Relaxed point defects in BaTi4O9 (Pmmn)

Each is one defect in a periodic cell, named by the atoms that it adds and removes. Nearby atoms may have rearranged, and its site needn't be the most stable one. Unless it was free, the lattice is the bulk crystal's, which may come from another functional.

O in place of one Ti atom (Ba8O73Ti31, charge -1, atomic moments summing to 0.9 μB), loosely relaxed in r2SCAN:
112
Lattice="-7.571 0 6.3237 7.571 0 6.3237 0 14.5706 0" pbc="T T T"
O 0.959 10.873 1.175
Ba 0.94 3.663 1.361
Ti 0.938 9.013 1.442
O -0.942 13.101 1.53
O -0.946 8.736 1.574
Ti 0.952 12.662 1.594
Ti -0.948 0.542 1.93
Ti -0.937 6.703 2.005
O 0.943 7.117 2.034
O 0.946 0.157 2.208
O -0.973 2.19 2.868
O 2.862 2.198 2.87
O -0.949 5.011 2.865
O 2.844 5.034 2.877
O -2.845 9.469 3.424
O -2.864 12.358 3.428
O 0.946 12.407 3.468
O 1.037 9.622 3.666
O -1.052 7.256 4.04
O 2.9 7.309 4.055
O -4.756 7.45 4.112
O -4.749 14.387 4.097
O -0.955 14.407 4.106
O 2.848 14.408 4.106
Ti -2.822 7.796 4.369
Ti 4.686 7.813 4.376
Ti -2.855 14.037 4.378
Ti 4.748 14.036 4.377
Ti 0.95 14.097 4.389
Ti -4.762 1.864 4.75
Ti -0.889 5.461 4.736
Ti 2.757 5.493 4.745
O 0.613 8.805 4.717
O -2.875 1.424 4.775
O 4.761 1.428 4.776
O 0.946 1.528 4.778
Ti -0.985 1.919 4.758
Ti 2.875 1.931 4.765
Ti -4.716 5.416 4.813
O -2.904 5.795 4.825
O 4.768 5.826 4.825
O 0.936 5.317 4.87
Ba -4.732 10.888 5.007
Ba -1.028 11.135 5.016
Ba 2.933 11.111 5.038
O -4.803 3.62 5.316
O -1.171 3.616 5.332
O 3.043 3.631 5.338
O 1.483 8.795 5.72
O -6.634 8.748 5.914
O -2.855 8.657 5.928
O 4.727 8.674 5.935
O -6.629 13.077 5.922
O -2.853 13.177 5.922
O 0.942 13.232 5.932
O 4.753 13.182 5.925
O -0.938 1.347 6.685
O -4.732 1.357 6.696
O 2.831 1.352 6.686
O 6.625 1.355 6.694
O -4.712 5.867 6.745
O -0.909 5.895 6.705
O 2.781 5.914 6.71
O 6.588 5.87 6.74
O -2.842 10.921 7.314
O 0.915 10.911 7.259
O 4.748 10.92 7.331
Ba 0.935 3.692 7.506
Ba -2.835 3.673 7.649
Ba 4.729 3.677 7.647
O -0.887 8.728 7.727
O -0.949 13.097 7.812
O 2.838 13.09 7.814
O -4.729 8.741 7.882
O 2.806 8.75 7.859
Ti -2.83 9.131 7.858
Ti 4.714 9.13 7.873
Ti -2.843 12.687 7.887
Ti 0.945 12.693 7.861
Ti 4.74 12.687 7.888
O -4.733 13.106 7.851
Ti 0.941 9.203 8.008
Ti -0.939 0.54 8.243
Ti 2.83 0.539 8.244
Ti -4.731 0.547 8.26
Ti -4.746 6.713 8.328
Ti -0.941 6.717 8.259
Ti 2.822 6.72 8.276
O -2.832 0.136 8.526
O 0.946 0.114 8.517
O 4.721 0.133 8.526
O -2.809 7.131 8.493
O 4.695 7.121 8.494
O 0.939 7.186 8.591
O -0.921 2.187 9.191
O 2.812 2.186 9.192
O -0.907 5.093 9.222
O 2.776 5.089 9.224
O -2.791 9.471 9.725
O 0.945 12.336 9.727
O -2.813 12.359 9.748
O 0.916 9.546 9.783
O -0.943 7.45 10.431
O -0.933 14.388 10.419
Ti 0.931 7.763 10.7
Ti 0.943 13.965 10.712
O 0.943 1.391 11.126
Ti -0.927 1.87 11.072
Ti -0.989 5.424 11.131
O 0.932 5.905 11.194
Ba -0.952 10.895 11.348
O -0.909 3.625 11.632

O in place of one Ti atom (Ba8O73Ti31, charge -3, atomic moments summing to 0.8 μB), loosely relaxed in r2SCAN:
112
Lattice="-7.571 0 6.3237 7.571 0 6.3237 0 14.5706 0" pbc="T T T"
O 0.95 10.974 0.881
Ba 0.937 3.671 1.355
O -0.984 8.728 1.507
Ti 0.939 12.681 1.493
O -0.957 13.116 1.502
Ti 0.936 9.168 1.678
Ti -0.946 0.547 1.913
Ti -0.909 6.751 2.004
O 0.943 7.138 2.017
O 0.943 0.201 2.187
O -0.981 2.209 2.848
O 2.863 2.213 2.854
O 2.806 5.049 2.891
O -0.913 5.052 2.894
O 0.914 9.792 3.285
O -2.864 9.466 3.4
O -2.856 12.357 3.402
O 0.944 12.449 3.394
O -0.985 7.331 4.086
O 2.874 7.326 4.077
O -4.731 7.424 4.135
O -4.732 14.425 4.077
O -0.951 14.425 4.086
O 2.846 14.418 4.084
Ti -2.835 14.016 4.347
Ti -2.798 7.785 4.359
Ti 4.684 7.787 4.363
Ti 4.74 14.03 4.354
Ti 0.947 14.067 4.37
Ti -4.737 1.89 4.735
Ti -0.981 1.933 4.742
Ti 2.871 1.932 4.748
Ti -0.871 5.494 4.746
Ti 2.762 5.495 4.747
Ba 2.859 10.916 4.703
O -2.858 1.421 4.772
O 4.749 1.43 4.77
O 0.945 1.531 4.762
Ti -4.726 5.447 4.838
O -2.871 5.827 4.834
O 4.757 5.827 4.839
Ba -0.941 10.875 4.812
O 0.946 5.257 4.929
Ba -4.739 10.835 4.976
O -4.749 3.633 5.333
O -1.183 3.628 5.307
O 3.064 3.626 5.326
O 1.111 9.111 5.821
O -2.808 8.688 5.904
O 4.67 8.674 5.908
O -6.627 8.755 5.889
O -2.844 13.175 5.903
O 0.952 13.198 5.911
O 4.733 13.179 5.904
O -6.622 13.293 5.939
O 0.942 7.837 6.074
O -4.734 1.366 6.679
O -0.923 1.382 6.682
O 2.82 1.356 6.677
O 6.623 1.358 6.675
O -0.93 5.843 6.753
O -4.681 5.858 6.769
O 2.814 5.859 6.751
O 6.57 5.861 6.768
O -2.827 10.924 7.325
O 4.716 10.915 7.311
O 0.834 10.944 7.414
Ba 0.942 3.696 7.478
Ba -2.842 3.725 7.635
Ba 4.745 3.724 7.641
O -0.93 8.676 7.791
O 2.82 8.679 7.848
Ti -2.834 9.122 7.84
Ti 4.714 9.12 7.846
Ti -2.83 12.704 7.836
Ti 0.927 12.679 7.845
Ti 4.711 12.685 7.841
O -4.721 13.12 7.838
O 2.831 13.115 7.83
O -0.949 13.158 7.817
O -4.704 8.742 7.853
Ti 0.94 9.07 7.872
Ti -4.734 0.554 8.242
Ti -0.941 0.573 8.242
Ti 2.834 0.555 8.242
Ti -0.944 6.686 8.307
Ti 2.826 6.689 8.314
Ti -4.778 6.752 8.331
O 4.724 0.14 8.509
O -2.836 0.161 8.506
O 0.946 0.176 8.524
O -2.826 7.112 8.527
O 4.712 7.106 8.536
O 0.938 7.085 8.643
O -0.956 2.23 9.185
O 2.855 2.216 9.179
O -0.935 5.062 9.265
O 2.818 5.059 9.261
O -2.795 9.467 9.722
O 0.95 9.487 9.722
O -2.799 12.374 9.722
O 0.94 12.384 9.769
O -0.942 14.435 10.402
O -0.952 7.43 10.46
Ti 0.944 7.834 10.73
Ti 0.948 14.031 10.668
O 0.948 1.481 11.081
Ti -0.938 1.894 11.06
Ti -0.96 5.446 11.16
O 0.942 5.863 11.224
Ba -0.926 10.838 11.301
O -0.928 3.635 11.663

Ba in place of one O atom (Ba9O71Ti32, charge +2), loosely relaxed in r2SCAN:
112
Lattice="-7.571 0 6.3237 7.571 0 6.3237 0 14.5706 0" pbc="T T T"
O 0.943 10.868 0.948
O -0.933 8.673 1.545
O -0.905 13.157 1.518
Ti 0.947 9.134 1.566
Ti 0.946 12.653 1.552
Ti -0.953 0.545 1.911
Ti -0.94 6.673 1.939
O 0.945 7.043 2.281
O -1.027 2.127 2.923
O 2.919 2.125 2.922
O -1.134 5.14 2.999
O 3.027 5.143 3.001
Ba 0.952 3.691 3.355
O -2.837 9.516 3.43
O 0.945 9.468 3.445
O -2.805 12.318 3.41
O 0.945 12.39 3.414
O -4.735 7.418 4.099
O -4.727 14.392 4.075
O -0.934 14.383 4.109
O 2.827 14.382 4.108
O -0.96 7.458 4.201
O 2.852 7.461 4.2
Ti -2.819 13.936 4.349
Ti 4.713 13.934 4.346
Ti 0.945 7.839 4.409
Ti -2.839 7.904 4.38
Ti 4.733 7.905 4.381
Ti 0.946 14 4.414
Ti -4.682 1.801 4.68
Ti -4.69 5.436 4.726
O -2.847 1.354 4.846
O 0.947 1.44 4.779
O 4.741 1.352 4.843
O 0.947 5.831 4.844
Ti -1.024 1.772 4.876
Ti 2.919 1.773 4.875
Ti -1.048 5.527 4.929
Ti 2.94 5.53 4.928
O -2.87 5.926 4.926
O 4.763 5.928 4.924
Ba -4.722 10.925 4.982
Ba -0.939 10.919 5.032
Ba 2.835 10.919 5.032
O -4.542 3.612 5.147
O -0.925 3.628 5.292
O 2.822 3.629 5.287
O -2.873 8.704 5.941
O 4.765 8.707 5.941
O -2.863 13.134 5.916
O 0.944 13.111 5.947
O 4.756 13.135 5.915
O -6.626 13.216 5.936
O -6.625 8.556 5.975
O 0.946 8.666 5.965
Ba -6.622 3.551 6.609
O -0.932 1.321 6.708
O 2.826 1.321 6.705
O -4.839 1.415 6.684
O 6.733 1.414 6.685
O 6.683 5.748 6.753
O -4.794 5.75 6.754
O -0.948 5.862 6.778
O 2.842 5.864 6.778
O -2.906 10.91 7.328
O 4.803 10.915 7.328
O 0.951 10.892 7.361
Ba -2.882 3.629 7.721
Ba 4.759 3.627 7.718
Ba 0.954 3.645 7.76
O -0.959 13.065 7.836
O 2.852 13.068 7.836
O -4.774 13.155 7.84
O -4.746 8.674 7.869
O -0.955 8.726 7.857
O 2.85 8.725 7.858
Ti -2.875 9.141 7.877
Ti 0.95 9.13 7.897
Ti 4.77 9.146 7.878
Ti -2.878 12.677 7.857
Ti 0.948 12.661 7.883
Ti 4.773 12.683 7.86
Ti -4.723 0.544 8.233
Ti -0.953 0.46 8.267
Ti 2.843 0.463 8.266
Ti -4.742 6.674 8.264
Ti -0.964 6.773 8.312
Ti 2.857 6.771 8.314
O -2.839 0.097 8.516
O 0.946 0.111 8.519
O 4.732 0.101 8.517
O -2.845 7.147 8.546
O 4.738 7.149 8.548
O 0.947 7.112 8.552
O -0.989 2.154 9.158
O 2.882 2.154 9.159
O -0.999 5.08 9.215
O 2.891 5.08 9.217
O -2.875 12.315 9.732
O -2.842 9.515 9.751
O 0.947 9.458 9.794
O 0.948 12.353 9.774
O -0.942 7.42 10.423
O -0.95 14.39 10.398
Ti 0.947 7.818 10.717
Ti 0.948 14 10.698
O 0.946 1.525 11.04
Ti -0.998 1.799 11.003
Ti -0.989 5.438 11.049
O 0.946 5.724 11.112
Ba -0.957 10.929 11.306
O -1.139 3.612 11.468

Ba in place of one O atom (Ba9O71Ti32, charge +4), loosely relaxed in r2SCAN:
112
Lattice="-7.571 0 6.3237 7.571 0 6.3237 0 14.5706 0" pbc="T T T"
Ba 0.938 3.642 1.325
O -0.925 8.623 1.436
Ti 1.008 8.578 1.41
O -0.925 13.232 1.435
Ti 1.009 13.279 1.41
O 0.962 0.443 1.997
Ti -1.063 0.665 1.953
Ti -1.063 6.619 1.953
O 0.962 6.843 1.996
Ba -0.802 10.928 2.725
O -0.995 2.248 2.924
O -0.996 5.036 2.923
O 2.884 2.306 2.951
O 2.884 4.979 2.951
O 1.125 12.529 3.149
O 1.122 9.326 3.15
O -2.839 9.45 3.334
O -2.841 12.405 3.333
O -0.914 7.45 4.024
O -0.914 14.405 4.024
O 2.833 7.372 4.059
O 2.833 14.483 4.059
O -4.729 7.497 4.161
O -4.729 14.358 4.16
Ti 4.724 7.778 4.345
Ti 4.723 14.077 4.345
Ti 0.958 7.819 4.386
Ti -2.809 7.875 4.374
Ti -2.809 13.98 4.373
Ti 0.958 14.036 4.385
O -2.83 1.399 4.781
O 0.941 1.423 4.782
O 4.746 1.457 4.791
Ti -4.712 1.851 4.795
Ti -0.951 1.876 4.792
Ti 2.843 1.888 4.811
Ti -4.713 5.433 4.795
Ti -0.952 5.409 4.791
Ti 2.843 5.397 4.811
O 4.746 5.828 4.791
O -2.83 5.885 4.781
O 0.941 5.861 4.781
Ba -4.664 10.927 4.782
Ba 2.793 10.927 4.91
O -4.8 3.642 5.2
O -0.953 3.643 5.363
O 2.825 3.642 5.407
O 0.916 8.792 5.843
O 0.917 13.063 5.842
O 4.683 8.678 5.879
O -2.747 8.775 5.895
O -6.605 9.031 5.889
Ba -1.031 10.929 5.898
O -6.605 12.825 5.888
O -2.749 13.08 5.894
O 4.682 13.176 5.878
O -0.923 1.329 6.701
O 2.794 1.365 6.714
O 6.498 1.508 6.729
O 6.498 5.777 6.729
O 2.793 5.919 6.714
O -0.923 5.956 6.7
O -4.559 1.587 6.754
O -4.56 5.699 6.754
O 4.787 10.927 7.325
O 1.042 10.927 7.397
O -3.068 10.927 7.45
Ba 4.71 3.642 7.65
Ba -2.758 3.642 7.655
Ba 0.938 3.643 7.673
O -4.691 8.478 7.674
Ti 4.619 9.055 7.725
Ti 4.618 12.8 7.724
O -4.69 13.378 7.673
O 2.809 8.703 7.786
O -0.96 8.838 7.831
O -0.961 13.018 7.831
O 2.809 13.152 7.785
Ti -2.917 9.104 7.89
Ti 0.948 9.137 7.898
Ti 0.947 12.718 7.897
Ti -2.916 12.751 7.889
Ti -0.913 0.547 8.27
Ti 2.8 0.59 8.287
Ti -4.607 0.745 8.296
Ti -4.607 6.54 8.296
Ti -0.913 6.737 8.27
Ti 2.8 6.694 8.287
O 4.678 0.171 8.501
O 4.678 7.113 8.5
O 0.939 0.094 8.594
O -2.785 0.18 8.571
O -2.785 7.104 8.571
O 0.939 7.19 8.595
O -0.872 2.154 9.222
O 2.785 2.187 9.235
O -0.872 5.131 9.222
O 2.785 5.097 9.235
O -2.942 9.45 9.724
O 0.971 9.516 9.72
O 0.971 12.339 9.72
O -2.942 12.405 9.724
O -0.928 7.504 10.484
O -0.928 14.351 10.484
Ti 0.964 7.905 10.729
Ti 0.964 13.951 10.728
Ba -1.005 10.927 11.021
Ti -0.908 1.855 11.114
Ti -0.907 5.43 11.113
O 0.967 1.304 11.275
O 0.967 5.981 11.275
O -0.795 3.642 11.543

Ba in place of one O atom (Ba9O71Ti32, charge +3, atomic moments summing to 0.9 μB), loosely relaxed in r2SCAN:
112
Lattice="-7.571 0 6.3237 7.571 0 6.3237 0 14.5706 0" pbc="T T T"
Ba 0.935 3.645 1.344
O -0.944 8.642 1.433
Ti 1.01 8.576 1.407
O -0.944 13.214 1.433
Ti 1.01 13.28 1.407
Ti -1.054 0.652 1.949
Ti -1.053 6.633 1.948
O 0.959 0.448 2.038
O 0.959 6.836 2.04
Ba -0.81 10.927 2.701
O -1.001 2.248 2.922
O 2.892 2.302 2.945
O -1.003 5.036 2.922
O 2.893 4.983 2.945
O 1.118 9.324 3.163
O 1.117 12.531 3.161
O -2.843 9.448 3.343
O -2.843 12.407 3.343
O -0.918 7.448 4.027
O -0.918 14.407 4.027
O 2.835 7.372 4.06
O 2.835 14.483 4.059
O -4.732 7.495 4.17
O -4.732 14.36 4.169
Ti 4.724 7.779 4.34
Ti 4.723 14.076 4.339
Ti 0.957 7.817 4.378
Ti -2.811 7.874 4.372
Ti -2.811 13.981 4.371
Ti 0.957 14.038 4.378
O -2.833 1.408 4.785
O 0.943 1.432 4.776
O 4.748 1.459 4.792
Ti -4.717 1.852 4.791
Ti -0.955 1.878 4.783
Ti 2.843 1.888 4.803
Ti -4.717 5.432 4.791
Ti -0.955 5.407 4.782
Ti 2.843 5.396 4.803
O 4.748 5.826 4.792
O -2.833 5.876 4.785
O 0.943 5.852 4.776
Ba -4.649 10.926 4.784
Ba 2.813 10.926 4.918
O -4.799 3.642 5.217
O -0.951 3.642 5.363
O 2.822 3.642 5.399
O 0.923 8.787 5.841
O 0.922 13.068 5.84
O 4.67 8.675 5.873
O -2.743 8.766 5.898
O -6.618 9.026 5.882
Ba -1.028 10.926 5.891
O -6.618 12.829 5.883
O -2.745 13.089 5.898
O 4.669 13.181 5.873
O -0.92 1.329 6.699
O 2.797 1.375 6.714
O 6.507 1.498 6.727
O 6.508 5.786 6.726
O 2.796 5.909 6.714
O -0.919 5.956 6.698
O -4.575 1.57 6.752
O -4.576 5.715 6.751
O 4.75 10.928 7.324
O 1.053 10.928 7.389
O -3.05 10.928 7.451
Ba -2.766 3.644 7.653
Ba 0.935 3.643 7.668
Ba 4.711 3.644 7.655
O -4.688 8.511 7.678
Ti 4.646 9.047 7.72
Ti 4.645 12.807 7.72
O -4.689 13.346 7.677
O 2.803 8.685 7.796
O -0.947 8.831 7.828
O -0.947 13.024 7.828
O 2.804 13.17 7.796
Ti -2.909 9.1 7.886
Ti 0.964 9.134 7.89
Ti 0.964 12.721 7.891
Ti -2.909 12.755 7.886
Ti -0.911 0.544 8.266
Ti 2.804 0.587 8.282
Ti -4.615 0.727 8.291
Ti -4.616 6.558 8.291
Ti -0.912 6.741 8.266
Ti 2.805 6.697 8.282
O 4.676 0.187 8.52
O 4.676 7.097 8.52
O 0.939 0.1 8.602
O -2.783 0.184 8.574
O -2.783 7.1 8.574
O 0.939 7.184 8.602
O -0.874 2.156 9.221
O 2.777 2.192 9.239
O -0.874 5.128 9.221
O 2.776 5.093 9.239
O -2.933 9.45 9.728
O 0.976 9.519 9.719
O 0.975 12.337 9.72
O -2.934 12.405 9.727
O -0.929 7.501 10.483
O -0.929 14.354 10.483
Ti 0.963 7.904 10.721
Ti 0.962 13.952 10.721
Ba -1.011 10.926 10.998
Ti -0.91 1.856 11.11
Ti -0.91 5.428 11.11
O 0.963 1.308 11.271
O 0.963 5.977 11.27
O -0.802 3.642 11.551

Ti in place of one O atom (Ba8O71Ti33, charge +2, atomic moments summing to 1.7 μB), loosely relaxed in r2SCAN:
112
Lattice="-7.571 0 6.3237 7.571 0 6.3237 0 14.5706 0" pbc="T T T"
O 0.939 10.937 1.023
Ba 0.946 3.606 1.349
Ti 0.956 12.744 1.537
O -0.941 13.127 1.512
O -0.95 8.775 1.631
Ti 0.921 9.206 1.6
Ti -0.944 0.55 1.928
Ti -0.963 6.751 1.94
O 0.956 0.165 2.188
O 0.942 7.157 2.247
O -0.945 2.197 2.887
O 2.856 2.21 2.873
O -0.941 5.079 2.865
O 2.844 5.137 2.893
O -2.907 9.517 3.442
O -2.868 12.392 3.401
O 0.986 12.398 3.4
O 0.982 9.515 3.545
O -4.761 7.427 4.144
O -4.734 14.413 4.091
O -0.941 14.4 4.098
O 2.855 14.425 4.091
O -0.963 7.448 4.167
Ti -2.906 7.819 4.236
Ti 1.021 7.774 4.212
O 2.871 7.492 4.268
Ti -2.85 14.047 4.366
Ti 4.749 14.029 4.362
Ti 0.97 14.054 4.363
Ti 4.749 7.827 4.451
Ti -4.743 1.855 4.748
Ti 2.858 1.86 4.743
Ti -0.956 5.329 4.723
O -2.84 1.446 4.781
O 4.744 1.442 4.786
O 0.956 1.452 4.777
Ti -0.945 1.84 4.758
Ti -4.724 5.371 4.764
Ti 2.848 5.394 4.787
O -2.835 5.797 4.766
O 0.94 5.824 4.782
O 4.741 5.826 4.827
Ba -0.936 11.182 4.848
Ba -4.727 11.022 5.05
Ba 2.878 11.054 4.973
O -4.748 3.628 5.329
O 2.864 3.637 5.306
O -0.947 3.613 5.351
O -6.625 13.143 5.894
O -2.831 13.175 5.901
O 0.949 13.183 5.9
O 4.748 13.18 5.908
O -6.634 8.607 6.045
O -2.71 8.616 5.968
O 4.832 8.654 5.994
Ti -0.968 7.794 6.161
O -4.715 1.385 6.693
O -0.936 1.365 6.694
O 2.84 1.396 6.693
O 6.628 1.357 6.695
O -4.685 5.929 6.694
O 2.788 5.884 6.715
O 6.616 5.941 6.722
O -0.932 5.973 6.724
O 0.98 10.891 7.24
O -2.869 10.93 7.322
O 4.724 10.947 7.316
Ba 0.942 3.597 7.65
Ba -2.828 3.603 7.673
Ba 4.733 3.593 7.66
O 2.809 8.741 7.751
O -0.901 8.79 7.848
Ti 0.953 12.69 7.843
O -4.724 13.141 7.801
O -0.937 13.106 7.81
O 2.839 13.132 7.794
O -4.728 8.765 7.896
Ti 4.727 9.205 7.868
Ti -2.829 12.722 7.864
Ti 4.726 12.738 7.862
Ti -2.896 9.218 7.97
Ti 1.021 9.25 8.069
Ti -0.932 0.536 8.246
Ti 2.833 0.55 8.237
Ti -4.718 0.552 8.239
Ti -4.697 6.737 8.236
Ti 2.802 6.719 8.254
O -2.827 0.149 8.515
O 0.951 0.13 8.514
O 4.727 0.163 8.513
Ti -0.942 6.711 8.523
O 4.697 7.158 8.548
O -2.836 7.16 8.591
O 0.944 7.171 8.587
O -0.931 2.178 9.211
O 2.829 2.199 9.202
O 2.819 5.086 9.21
O -0.945 4.974 9.257
O -2.835 12.377 9.728
O 0.961 12.352 9.708
O -2.798 9.501 9.812
O 0.944 9.512 9.889
O -0.935 14.399 10.417
O -0.931 7.402 10.464
Ti 0.953 14.003 10.673
Ti 0.956 7.794 10.812
O 0.952 1.421 11.118
Ti -0.932 1.844 11.081
Ti -0.944 5.35 11.134
O 0.945 5.814 11.165
Ba -0.943 11.002 11.361
O -0.934 3.61 11.702

Ti in place of one O atom (Ba8O71Ti33, charge +4), loosely relaxed in r2SCAN:
112
Lattice="-7.571 0 6.3237 7.571 0 6.3237 0 14.5706 0" pbc="T T T"
O 0.926 10.934 1.02
Ba 0.976 3.55 1.354
Ti 0.951 12.757 1.546
O -0.945 13.139 1.507
O -0.962 8.781 1.649
Ti 0.915 9.23 1.614
Ti -0.945 0.554 1.932
Ti -0.963 6.781 1.929
O 0.955 0.165 2.193
O 0.935 7.156 2.259
O -0.948 5.092 2.838
O -0.942 2.212 2.906
O 2.855 2.196 2.886
O 2.861 5.14 2.875
O -2.955 9.512 3.429
O -2.858 12.395 3.402
O 0.971 12.398 3.401
O 0.985 9.511 3.552
O -4.775 7.433 4.139
O -4.733 14.41 4.101
O -0.94 14.417 4.112
O 2.853 14.416 4.098
O -0.988 7.468 4.184
O 2.879 7.494 4.241
Ti -2.972 7.836 4.185
Ti 1.037 7.763 4.184
Ti 4.743 7.823 4.443
Ti 4.745 14.024 4.366
Ti -2.85 14.05 4.377
Ti 0.97 14.052 4.374
Ti -4.747 1.84 4.748
Ti 2.862 1.845 4.743
Ti -0.961 5.285 4.662
O 0.929 5.814 4.748
O -2.839 1.447 4.799
O 4.744 1.431 4.801
O 0.956 1.451 4.799
Ti -0.944 1.824 4.758
Ti -4.714 5.346 4.761
Ti 2.843 5.371 4.77
O -2.826 5.798 4.751
O 4.753 5.827 4.802
Ba -0.952 11.215 4.859
Ba 2.872 11.089 4.984
Ba -4.725 11.097 5.063
O -4.744 3.626 5.332
O 2.867 3.636 5.3
O -0.947 3.638 5.379
O -2.706 8.549 5.922
O -6.626 13.143 5.9
O -2.829 13.174 5.909
O 0.946 13.165 5.903
O 4.744 13.17 5.908
O 4.83 8.639 5.989
Ti -0.962 7.859 6.124
O -6.657 8.565 6.083
O -4.716 1.391 6.704
O -0.937 1.387 6.707
O 2.837 1.406 6.705
O 6.629 1.389 6.714
O 2.786 5.906 6.681
O -4.687 5.955 6.67
O 6.608 5.971 6.706
O -0.901 6.13 6.725
O -2.861 10.912 7.297
O 1.004 10.882 7.274
O 4.726 10.947 7.314
Ba -2.867 3.502 7.643
Ba 0.986 3.495 7.618
Ba 4.706 3.534 7.667
O 2.795 8.728 7.747
O -0.827 8.803 7.723
Ti 4.716 9.221 7.841
O -4.726 13.13 7.801
O -0.937 13.106 7.811
O 2.84 13.135 7.798
O -4.718 8.776 7.896
Ti -2.824 12.721 7.871
Ti 0.955 12.698 7.854
Ti 4.728 12.752 7.871
Ti -2.92 9.23 7.984
Ti 1.058 9.274 8.145
Ti -4.719 0.538 8.24
Ti -0.934 0.531 8.248
Ti 2.836 0.541 8.24
Ti -4.683 6.727 8.22
Ti 2.788 6.693 8.233
O -2.826 0.143 8.518
O 0.95 0.136 8.517
O 4.73 0.168 8.521
Ti -0.922 6.621 8.599
O -2.79 7.167 8.565
O 0.931 7.185 8.601
O 4.696 7.156 8.561
O -0.936 2.181 9.221
O 2.829 2.191 9.216
O -0.925 4.977 9.228
O 2.805 5.088 9.203
O -2.835 12.368 9.723
O 0.957 12.358 9.712
O -2.757 9.499 9.795
O 0.97 9.531 9.93
O -0.927 7.401 10.423
O -0.937 14.403 10.424
Ti 0.952 14.008 10.681
Ti 0.949 7.783 10.85
O 0.947 1.421 11.13
Ti -0.937 1.82 11.075
Ti -0.95 5.339 11.224
O 0.935 5.814 11.165
Ba -0.952 11.056 11.367
O -0.945 3.614 11.702

Ti in place of one O atom (Ba8O71Ti33, charge +6), loosely relaxed in r2SCAN:
112
Lattice="-7.571 0 6.3237 7.571 0 6.3237 0 14.5706 0" pbc="T T T"
O 0.935 10.944 1.012
Ba 0.992 3.517 1.354
O -0.935 13.139 1.487
Ti 0.901 9.287 1.621
Ti 0.957 12.788 1.562
O -0.963 8.809 1.704
Ti -1.004 6.803 1.84
Ti -0.935 0.546 1.92
O 0.961 0.16 2.194
O 0.925 7.15 2.303
O 2.895 5.155 2.841
O -0.926 2.215 2.888
O 2.85 2.195 2.89
O -1.009 5.234 2.878
O -2.988 9.621 3.397
O -2.83 12.39 3.391
O 0.957 12.383 3.401
O 0.978 9.461 3.624
O -4.826 7.494 4.082
Ti 1.043 7.69 4.071
Ti -3.093 7.964 4.118
O -4.717 14.415 4.1
O -0.933 14.421 4.105
O 2.85 14.412 4.1
O 2.888 7.481 4.18
Ti -2.833 14.033 4.376
Ti 0.964 14.031 4.384
Ti 4.748 14.038 4.371
Ti 4.769 7.799 4.5
O -0.87 7.705 4.603
Ti -4.719 1.838 4.738
Ti -0.937 1.796 4.732
Ti 2.862 1.815 4.737
Ti -0.897 5.292 4.716
O 0.949 5.814 4.742
O 4.769 5.799 4.741
O -2.829 1.433 4.804
O 0.958 1.439 4.809
O 4.748 1.437 4.793
Ti 2.889 5.333 4.759
Ti -4.716 5.373 4.773
O -2.73 6.092 4.949
Ba -0.97 11.134 4.952
Ba 2.871 11.154 4.984
Ba -4.725 11.151 5.079
O -0.978 3.634 5.305
O 2.865 3.631 5.293
O -4.643 3.668 5.304
O -3.042 8.664 5.909
O 0.955 13.133 5.905
O -6.612 13.151 5.9
O -2.823 13.157 5.908
O 4.744 13.197 5.912
O -6.674 8.541 6.126
O 4.844 8.536 6.054
Ti -1.655 7.505 6.292
O 2.844 5.926 6.647
O -4.762 6.012 6.645
O -4.724 1.432 6.708
O -0.922 1.419 6.708
O 2.849 1.405 6.705
O 6.639 1.367 6.701
O 6.604 5.98 6.655
O -0.823 5.893 6.788
O 4.73 10.96 7.236
O 0.949 10.844 7.284
O -2.835 10.935 7.336
O -0.809 8.674 7.455
Ba -2.826 3.442 7.644
Ba 0.995 3.436 7.58
Ba 4.719 3.477 7.671
O 2.767 8.74 7.734
Ti 4.705 9.29 7.832
O -4.72 13.142 7.799
O -0.927 13.116 7.811
O 2.845 13.119 7.798
Ti 0.959 12.693 7.868
Ti -2.816 12.765 7.884
Ti 4.739 12.772 7.878
O -4.748 8.804 8.009
Ti -2.977 9.3 8.032
Ti 1 9.237 8.127
Ti -4.716 0.548 8.231
Ti -0.916 0.533 8.235
Ti 2.844 0.531 8.236
Ti -4.643 6.727 8.205
Ti 2.826 6.699 8.202
O -2.695 7.163 8.227
O 0.962 0.128 8.513
O -2.819 0.16 8.506
O 4.739 0.162 8.515
Ti -0.798 6.518 8.595
O 0.963 7.136 8.568
O 4.721 7.218 8.612
O -0.915 2.169 9.225
O 2.836 2.19 9.214
O 2.95 5.138 9.222
O -0.861 4.898 9.269
O -2.834 12.377 9.726
O 0.971 12.357 9.716
O -2.705 9.437 9.832
O 0.874 9.495 9.906
O -0.938 7.363 10.38
O -0.925 14.4 10.427
Ti 0.969 14.023 10.686
Ti 0.904 7.792 10.878
O 0.969 1.432 11.131
Ti -0.921 1.793 11.069
O 0.961 5.802 11.134
Ti -0.934 5.271 11.197
Ba -0.949 11.144 11.351
O -0.931 3.59 11.739
